Relaxed structures: R-3c NaNO3(10-11) on Pm-3m Sr3BiN(110)

4 cells of NaNO3(10-11) on 3 of Sr3BiN(110), with [1-210] along [001]; the film is strained by +3.5% and +0.2% in the plane and −0.3% along its normal. The learned potential PET-MAD placed the film on the substrate, for up to three pairs of terminations. DFT then relaxed up to 6 Å on each side of the interface, with the rest of the substrate held and the rest of the film rigid, and the same atoms of each slab alone.

The interface (18 Bi, 54 N, 36 Na, 108 O and 54 Sr atoms), relaxed in r2SCAN+rVV10:
270
Lattice="5.2091 0 0 0 22.1005 0 0 0 56" pbc="T T F"
Sr 2.605 2.093 7.361
Sr 2.605 9.46 7.361
Sr 2.605 16.827 7.361
Sr 0.003 7.148 8.684
Sr 0.003 14.515 8.684
Sr 0.003 21.881 8.684
N 2.601 0.215 8.754
N 2.601 7.582 8.754
N 2.601 14.949 8.754
Bi 0.001 3.574 8.892
Bi 0.001 10.941 8.892
Bi 0.001 18.308 8.892
Sr 2.607 5.397 10.421
Sr 2.607 12.764 10.421
Sr 2.607 20.131 10.421
Sr 2.605 1.712 10.77
Sr 2.605 9.079 10.77
Sr 2.605 16.446 10.77
Bi 0 0 12.447
Sr 0 3.683 12.447
N 2.605 3.683 12.447
Bi 0 7.367 12.447
Sr 0 11.05 12.447
N 2.605 11.05 12.447
Bi 0 14.734 12.447
Sr 0 18.417 12.447
N 2.605 18.417 12.447
Sr 2.605 1.842 14.289
Sr 2.605 5.525 14.289
Sr 2.605 9.209 14.289
Sr 2.605 12.892 14.289
Sr 2.605 16.575 14.289
Sr 2.605 20.259 14.289
Sr 0 0 16.131
N 2.605 0 16.131
Bi 0 3.683 16.131
Sr 0 7.367 16.131
N 2.605 7.367 16.131
Bi 0 11.05 16.131
Sr 0 14.734 16.131
N 2.605 14.734 16.131
Bi 0 18.417 16.131
Sr 2.605 1.842 17.972
Sr 2.605 5.525 17.972
Sr 2.605 9.209 17.972
Sr 2.605 12.892 17.972
Sr 2.605 16.575 17.972
Sr 2.605 20.259 17.972
Bi 0 0 19.814
Sr 0 3.683 19.814
N 2.605 3.683 19.814
Bi 0 7.367 19.814
Sr 0 11.05 19.814
N 2.605 11.05 19.814
Bi 0 14.734 19.814
Sr 0 18.417 19.814
N 2.605 18.417 19.814
Sr 2.605 1.842 21.656
Sr 2.605 5.525 21.656
Sr 2.605 9.209 21.656
Sr 2.605 12.892 21.656
Sr 2.605 16.575 21.656
Sr 2.605 20.259 21.656
Bi 5.196 3.659 23.414
N 2.603 7.368 23.382
Sr 5.207 7.384 23.441
Bi 0.013 11.001 23.404
N 2.621 14.717 23.43
Bi 0.008 18.391 23.448
N 2.598 0.015 23.462
Sr 5.204 0.001 23.544
Sr 0.017 14.778 23.537
Sr 2.577 5.42 25.123
Sr 2.638 12.773 25.211
Sr 2.626 9.067 25.428
Sr 2.617 20.205 25.455
Sr 2.57 1.783 25.574
Sr 2.646 16.451 25.627
Bi 5.197 7.255 26.889
N 2.654 11.068 26.95
Bi 0.046 14.426 27.007
Bi 5.184 22.084 26.961
N 2.549 3.971 27.06
N 2.657 18.438 27.123
Sr 0.057 10.749 27.18
Sr 5.15 3.659 27.284
Sr 0.054 18.243 27.487
Sr 2.582 5.934 28.555
Sr 2.7 12.617 28.77
Sr 2.658 19.487 29.509
O 0.661 11.379 29.721
O 0.148 18.801 29.681
Na 0.154 0.763 29.853
O 4.301 4.773 30.109
Na 5.133 14.973 30.098
O 2.738 14.705 30.221
O 3.925 10.906 30.566
O 2.209 4.532 30.7
N 5.177 10.946 30.694
N 3.427 4.569 31.017
O 4.259 21.133 30.987
N 2.6 15.559 31.14
O 1.188 21.227 31.099
O 1.467 15.988 31.408
N 0.119 20.554 31.372
O 0.53 10.586 31.747
Na 0.189 17.926 31.69
O 2.452 7.147 31.824
O 3.609 15.953 31.77
O 4.755 1.745 31.937
Na 0.521 5.811 31.944
O 4.621 13.288 31.96
O 2.481 18.644 32
Na 2.802 0.363 32.108
O 3.798 4.466 32.198
Na 2.628 11.595 32.354
N 3.071 7.534 32.837
O 4.325 7.55 32.837
N 0.216 2.057 32.948
O 1.468 2.118 32.87
O 1.356 13.412 32.929
N 0.102 13.389 32.999
N 2.878 18.717 33.177
O 4.087 18.598 33.457
O 2.437 7.91 33.858
O 4.85 2.305 34.032
Na 0.403 9.184 33.952
Na 2.888 3.67 34.094
O 1.001 5.09 34.073
O 3.792 10.641 34.076
O 4.748 13.47 34.111
Na 2.828 14.999 34.062
O 0.759 16.158 34.069
O 2.051 18.895 34.106
Na 0.297 20.322 34.064
O 3.576 21.619 34.079
O 1.806 10.956 34.887
N 0.343 5.346 35.11
O 4.303 5.378 35.076
N 3.053 10.889 35.061
N 2.94 21.921 35.119
O 1.689 22.002 35.072
N 0.237 16.387 35.174
O 4.199 16.378 35.3
O 2.255 2.956 36.146
O 4.859 8.481 36.146
O 2.255 14.006 36.146
O 4.859 19.531 36.146
O 3.558 0.044 36.18
Na 0.303 1.503 36.164
O 0.954 5.569 36.18
Na 2.908 7.028 36.164
O 3.558 11.094 36.18
Na 0.303 12.553 36.164
O 0.954 16.619 36.18
Na 2.908 18.079 36.164
N 2.891 3.169 37.212
O 4.148 3.174 37.21
N 0.286 8.694 37.212
O 1.544 8.699 37.21
N 2.891 14.219 37.212
O 4.148 14.224 37.21
N 0.286 19.744 37.212
O 1.544 19.749 37.21
O 0.954 0.772 38.244
O 3.559 6.297 38.244
O 0.954 11.822 38.244
O 3.559 17.348 38.244
O 2.255 3.385 38.277
Na 0.301 4.84 38.261
O 4.86 8.91 38.277
Na 2.906 10.365 38.261
O 2.255 14.435 38.277
Na 0.301 15.89 38.261
O 4.86 19.96 38.277
Na 2.906 21.415 38.261
N 0.319 0.988 39.307
O 4.267 0.986 39.306
O 1.662 6.511 39.306
N 2.924 6.513 39.307
N 0.319 12.038 39.307
O 4.267 12.036 39.306
O 1.662 17.561 39.306
N 2.924 17.563 39.307
O 4.859 4.107 40.34
O 2.255 9.632 40.34
O 4.859 15.157 40.34
O 2.255 20.683 40.34
O 0.954 1.195 40.374
Na 2.908 2.655 40.358
O 3.558 6.72 40.374
Na 0.303 8.18 40.358
O 0.954 12.245 40.374
Na 2.908 13.705 40.358
O 3.558 17.77 40.374
Na 0.303 19.23 40.358
N 0.286 4.32 41.406
O 1.544 4.325 41.404
N 2.891 9.845 41.406
O 4.148 9.85 41.404
N 0.286 15.37 41.406
O 1.544 15.375 41.404
N 2.891 20.896 41.406
O 4.148 20.9 41.404
O 3.559 1.923 42.438
O 0.954 7.449 42.438
O 3.559 12.974 42.438
O 0.954 18.499 42.438
Na 0.301 0.466 42.455
O 4.86 4.536 42.471
Na 2.906 5.991 42.455
O 2.255 10.061 42.471
Na 0.301 11.516 42.455
O 4.86 15.586 42.471
Na 2.906 17.041 42.455
O 2.255 21.112 42.471
O 1.686 2.087 43.513
N 2.935 2.119 43.501
N 0.341 7.64 43.511
O 4.302 7.614 43.538
O 1.686 13.138 43.513
N 2.935 13.169 43.501
N 0.341 18.69 43.511
O 4.302 18.665 43.538
O 2.311 4.995 44.415
O 2.311 16.045 44.415
O 3.566 2.344 44.558
Na 0.302 3.71 44.577
O 0.988 7.853 44.557
Na 2.897 9.287 44.637
O 4.864 10.604 44.554
O 3.566 13.395 44.558
Na 0.302 14.76 44.577
O 0.988 18.903 44.557
Na 2.897 20.337 44.637
O 4.864 21.654 44.554
N 2.822 5.271 45.517
N 2.822 16.322 45.517
N 0.243 10.911 45.624
O 1.5 10.914 45.65
N 0.243 21.961 45.624
O 1.5 21.964 45.65
O 4.065 5.303 45.656
O 4.065 16.354 45.656
O 2.074 5.502 46.496
O 2.074 16.552 46.496
O 4.802 0.156 46.637
Na 2.865 1.477 46.613
Na 0.26 7.095 46.621
O 4.802 11.207 46.637
Na 2.865 12.527 46.613
Na 0.26 18.146 46.621
O 3.435 8.263 46.677
O 3.435 19.314 46.677
O 0.865 2.855 46.813
O 0.865 13.905 46.813
N 3.043 7.724 47.743
N 3.043 18.775 47.743
O 4.142 3.146 47.759
N 0.186 3.299 47.764
O 4.142 14.196 47.759
N 0.186 14.349 47.764
O 1.875 7.84 48.127
O 1.875 18.89 48.127
O 3.865 7.027 48.405
O 3.865 18.077 48.405
Na 2.859 4.922 48.587
Na 2.859 15.972 48.587
O 0.725 3.905 48.708
O 0.725 14.955 48.708

The strained slab of R-3c NaNO3(10-11) alone (36 N, 36 Na and 108 O atoms), relaxed in r2SCAN+rVV10:
180
Lattice="5.2091 0 0 0 22.1005 0 0 0 32" pbc="T T F"
O 3.301 3.301 6.632
O 3.288 14.332 6.633
Na 0.248 2.341 6.704
Na 0.242 13.384 6.702
O 1.289 0.278 6.914
O 1.292 11.32 6.917
O 4.498 10.521 7.152
O 4.501 21.572 7.151
N 0.461 10.608 7.548
N 0.463 21.66 7.546
N 2.775 3.936 7.57
O 1.525 4.102 7.576
N 2.768 14.976 7.567
O 1.519 15.147 7.576
O 3.473 4.397 8.504
O 3.466 15.444 8.498
O 0.845 10.021 8.589
O 0.845 21.069 8.587
Na 2.881 0.173 8.676
Na 0.254 5.777 8.692
O 2.199 7.088 8.676
Na 2.881 11.224 8.677
Na 0.25 16.824 8.692
O 2.191 18.138 8.68
O 4.695 1.757 8.818
O 4.7 12.807 8.822
O 4.108 7.401 9.648
O 4.108 18.45 9.649
O 1.48 1.952 9.668
N 2.85 7.393 9.685
O 1.485 13.001 9.668
N 2.85 18.442 9.684
N 0.235 1.991 9.796
N 0.241 13.041 9.798
Na 2.915 3.554 10.736
O 0.971 4.924 10.743
Na 0.303 9.025 10.664
O 3.618 10.478 10.741
Na 2.916 14.604 10.736
O 0.973 15.976 10.744
Na 0.304 20.074 10.664
O 3.619 21.528 10.74
O 2.263 7.706 10.758
O 2.264 18.756 10.757
O 4.927 2.278 10.897
O 4.929 13.329 10.896
N 0.339 5.147 11.803
O 4.297 5.178 11.788
O 1.71 10.699 11.754
N 2.96 10.679 11.791
N 0.339 16.198 11.803
O 4.297 16.229 11.787
O 1.713 21.75 11.753
N 2.963 21.729 11.79
O 2.266 2.723 12.835
O 4.87 8.248 12.835
O 2.266 13.774 12.835
O 4.87 19.299 12.835
Na 0.314 1.27 12.852
O 0.965 5.336 12.869
Na 2.919 6.796 12.852
O 3.569 10.861 12.869
Na 0.314 12.321 12.852
O 0.965 16.386 12.869
Na 2.919 17.846 12.852
O 3.569 21.911 12.869
N 2.902 2.936 13.901
O 4.16 2.941 13.899
N 0.298 8.461 13.901
O 1.555 8.466 13.899
N 2.902 13.987 13.901
O 4.16 13.991 13.899
N 0.298 19.512 13.901
O 1.555 19.517 13.899
O 0.966 0.539 14.932
Na 0.313 4.607 14.95
O 3.57 6.065 14.932
Na 2.917 10.132 14.95
O 0.966 11.59 14.932
Na 0.313 15.657 14.95
O 3.57 17.115 14.932
Na 2.917 21.182 14.95
O 2.267 3.152 14.966
O 4.871 8.678 14.966
O 2.267 14.203 14.966
O 4.871 19.728 14.966
N 0.33 0.755 15.996
O 4.278 0.753 15.995
O 1.673 6.278 15.995
N 2.935 6.28 15.996
N 0.33 11.805 15.996
O 4.278 11.803 15.995
O 1.673 17.328 15.995
N 2.935 17.33 15.996
Na 2.919 2.422 17.046
O 4.87 3.875 17.029
Na 0.314 7.947 17.046
O 2.266 9.4 17.029
Na 2.919 13.472 17.046
O 4.87 14.925 17.029
Na 0.314 18.997 17.046
O 2.266 20.45 17.029
O 0.965 0.962 17.063
O 3.569 6.487 17.063
O 0.965 12.012 17.063
O 3.569 17.538 17.063
N 0.298 4.088 18.095
O 1.555 4.092 18.093
N 2.902 9.613 18.095
O 4.16 9.617 18.093
N 0.298 15.138 18.095
O 1.555 15.143 18.093
N 2.902 20.663 18.095
O 4.16 20.668 18.093
Na 0.313 0.233 19.144
O 3.57 1.691 19.126
Na 2.917 5.758 19.144
O 0.966 7.216 19.126
Na 0.313 11.283 19.144
O 3.57 12.741 19.126
Na 2.917 16.808 19.144
O 0.966 18.266 19.126
O 4.871 4.304 19.16
O 2.267 9.829 19.16
O 4.871 15.354 19.16
O 2.267 20.879 19.16
O 1.697 1.855 20.202
N 2.946 1.886 20.189
N 0.352 7.407 20.199
O 4.313 7.382 20.227
O 1.697 12.905 20.202
N 2.946 12.936 20.189
O 4.313 18.432 20.227
N 0.352 18.458 20.199
O 2.322 4.762 21.104
O 2.322 15.813 21.104
O 3.577 2.112 21.247
O 0.999 7.621 21.246
O 4.875 10.371 21.243
O 3.577 13.162 21.247
O 0.999 18.671 21.246
O 4.875 21.422 21.243
Na 0.314 3.477 21.265
Na 2.909 9.054 21.325
Na 0.314 14.527 21.265
Na 2.909 20.105 21.325
N 2.834 5.039 22.205
N 2.834 16.089 22.205
O 4.076 5.071 22.344
N 0.254 10.678 22.313
O 1.511 10.681 22.339
O 4.076 16.121 22.344
N 0.254 21.728 22.313
O 1.511 21.731 22.339
O 2.085 5.269 23.185
O 2.085 16.32 23.185
Na 2.876 1.244 23.302
Na 0.271 6.863 23.31
O 4.813 10.974 23.325
Na 2.876 12.294 23.302
Na 0.271 17.913 23.31
O 4.813 22.024 23.325
O 3.446 8.031 23.366
O 3.446 19.081 23.366
O 0.876 2.622 23.502
O 0.876 13.672 23.502
O 4.153 2.913 24.448
N 3.054 7.492 24.431
O 4.153 13.963 24.448
N 3.054 18.542 24.431
N 0.197 3.066 24.452
N 0.197 14.117 24.452
O 1.886 7.607 24.816
O 1.886 18.658 24.816
O 3.877 6.795 25.094
O 3.877 17.845 25.094
Na 2.87 4.689 25.276
Na 2.87 15.739 25.276
O 0.736 3.672 25.396
O 0.736 14.722 25.396
